Relaxed crystal structures

HgZnS2 (R3m), relaxed in r2SCANh:
{"group": "R3m", "cell": {"a": 3.972, "c": 19.784}, "sites": [["Hg", "3a", 0, 0, 0], ["Zn", "3a", 0, 0, 0.4958], ["S", "3a", 0, 0, 0.1272], ["S", "3a", 0, 0, 0.6128]]}

ZnSiN2 (I-42d), relaxed in r2SCANh:
{"group": "I-42d", "cell": {"a": 4.435, "c": 8.276}, "sites": [["Zn", "4a", 0, 0, 0], ["Si", "4b", 0, 0, 0.5], ["N", "8d", 0.3065, 0.25, 0.125]]}

Zn3MoN4 (I-42m), relaxed in r2SCANh:
{"group": "I-42m", "cell": {"a": 4.602, "c": 9.078}, "sites": [["Mo", "2a", 0, 0, 0], ["Zn", "2b", 0, 0, 0.5], ["Zn", "4d", 0, 0.5, 0.25], ["N", "8i", 0.233, 0.233, 0.1182]]}

ZnBe2MoN4 (I-4), relaxed in r2SCANh:
{"group": "I-4", "cell": {"a": 4.287, "c": 8.488}, "sites": [["Mo", "2a", 0, 0, 0], ["Be", "2b", 0, 0, 0.5], ["Zn", "2c", 0, 0.5, 0.25], ["Be", "2d", 0, 0.5, 0.75], ["N", "8g", 0.2796, 0.2318, 0.1191]]}

ZnBe2MoN4 (I-42m), relaxed in r2SCANh:
{"group": "I-42m", "cell": {"a": 4.32, "c": 8.418}, "sites": [["Mo", "2a", 0, 0, 0], ["Zn", "2b", 0, 0, 0.5], ["Be", "4d", 0, 0.5, 0.25], ["N", "8i", 0.2355, 0.2355, 0.1382]]}

ZnBe2MoN4 (P-42m), relaxed in r2SCANh:
{"group": "P-42m", "cell": {"a": 4.294, "c": 4.25}, "sites": [["Mo", "1a", 0, 0, 0], ["Zn", "1d", 0.5, 0.5, 0], ["Be", "2f", 0.5, 0, 0.5], ["N", "4n", 0.2382, 0.2382, 0.2741]]}

ZnBeGe2N4 (P-42m), relaxed in r2SCANh:
{"group": "P-42m", "cell": {"a": 4.324, "c": 4.34}, "sites": [["Be", "1a", 0, 0, 0], ["Zn", "1d", 0.5, 0.5, 0], ["Ge", "2f", 0.5, 0, 0.5], ["N", "4n", 0.233, 0.233, 0.2537]]}

ZnBeGe2N4 (Pmm2), relaxed in r2SCANh:
{"group": "Pmm2", "cell": {"a": 6.128, "b": 3.044, "c": 4.342}, "sites": [["Zn", "1a", 0, 0, 0.989], ["Be", "1c", 0.5, 0, -0.0152], ["Ge", "2f", 0.2608, 0.5, 0.4929], ["N", "1b", 0, 0.5, 0.2816], ["N", "1d", 0.5, 0.5, 0.2189], ["N", "2e", 0.274, 0, 0.7404]]}

ZnBeGe2N4 (P-4m2), relaxed in r2SCANh:
{"group": "P-4m2", "cell": {"a": 3.038, "c": 8.79}, "sites": [["Zn", "1a", 0, 0, 0], ["Ge", "2f", 0.5, 0.5, 0.2698], ["Be", "1d", 0, 0, 0.5], ["N", "2g", 0, 0.5, 0.1485], ["N", "2g", 0, 0.5, 0.6072]]}

ZnBeGe2N4 (Amm2), relaxed in r2SCANh:
{"group": "Amm2", "cell": {"a": 3.057, "b": 6.122, "c": 8.73}, "sites": [["Zn", "2a", 0, 0, 0], ["Be", "2a", 0, 0, 0.4997], ["Ge", "4e", 0.5, 0.2482, 0.2531], ["N", "2b", 0.5, 0, 0.1375], ["N", "2b", 0.5, 0, 0.6247], ["N", "4d", 0, 0.2315, 0.376]]}

ZnBeGe2N4 (Pm), relaxed in r2SCANh:
{"group": "Pm", "cell": {"a": 5.355, "b": 3.044, "c": 5.009, "beta": 90.12}, "sites": [["Zn", "1a", 0, 0, 0], ["Ge", "1b", 0.4886, 0.5, -0.0071], ["Be", "1a", 0.3267, 0, 0.4976], ["Ge", "1b", 0.8213, 0.5, 0.4992], ["N", "1a", 0.0026, 0, 0.3992], ["N", "1b", 0.4864, 0.5, 0.3695], ["N", "1a", 0.341, 0, 0.8511], ["N", "1b", 0.8058, 0.5, 0.8642]]}

Zn2GaPN4 (I-42m), relaxed in r2SCANh:
{"group": "I-42m", "cell": {"a": 4.319, "c": 9.007}, "sites": [["P", "2a", 0, 0, 0], ["Ga", "2b", 0, 0, 0.5], ["Zn", "4d", 0, 0.5, 0.25], ["N", "8i", 0.2206, 0.2206, 0.1072]]}

ZnBe2WN4 (P-42m), relaxed in r2SCAN:
{"group": "P-42m", "cell": {"a": 4.316, "c": 4.264}, "sites": [["W", "1a", 0, 0, 0], ["Zn", "1d", 0.5, 0.5, 0], ["Be", "2f", 0.5, 0, 0.5], ["N", "4n", 0.2392, 0.2392, 0.2743]]}

Zn2AlPN4 (I-42m), relaxed in r2SCANh:
{"group": "I-42m", "cell": {"a": 4.286, "c": 8.954}, "sites": [["P", "2a", 0, 0, 0], ["Al", "2b", 0, 0, 0.5], ["Zn", "4d", 0, 0.5, 0.25], ["N", "8i", 0.226, 0.226, 0.1045]]}

Zn2GaPN4 (Pc), relaxed in r2SCANh:
{"group": "Pn", "cell": {"a": 6.267, "b": 5.318, "c": 5.077, "beta": 90.14}, "sites": [["P", "2a", 0.125, 0.8227, 0], ["Ga", "2a", 0.3735, 0.324, -0.0007], ["Zn", "2a", 0.6255, 0.8439, -0.0018], ["Zn", "2a", 0.8771, 0.3253, 0], ["N", "2a", 0.1167, 0.8121, 0.3238], ["N", "2a", 0.634, 0.8829, 0.3975], ["N", "2a", 0.4089, 0.3127, 0.3787], ["N", "2a", 0.841, 0.3284, 0.3974]]}
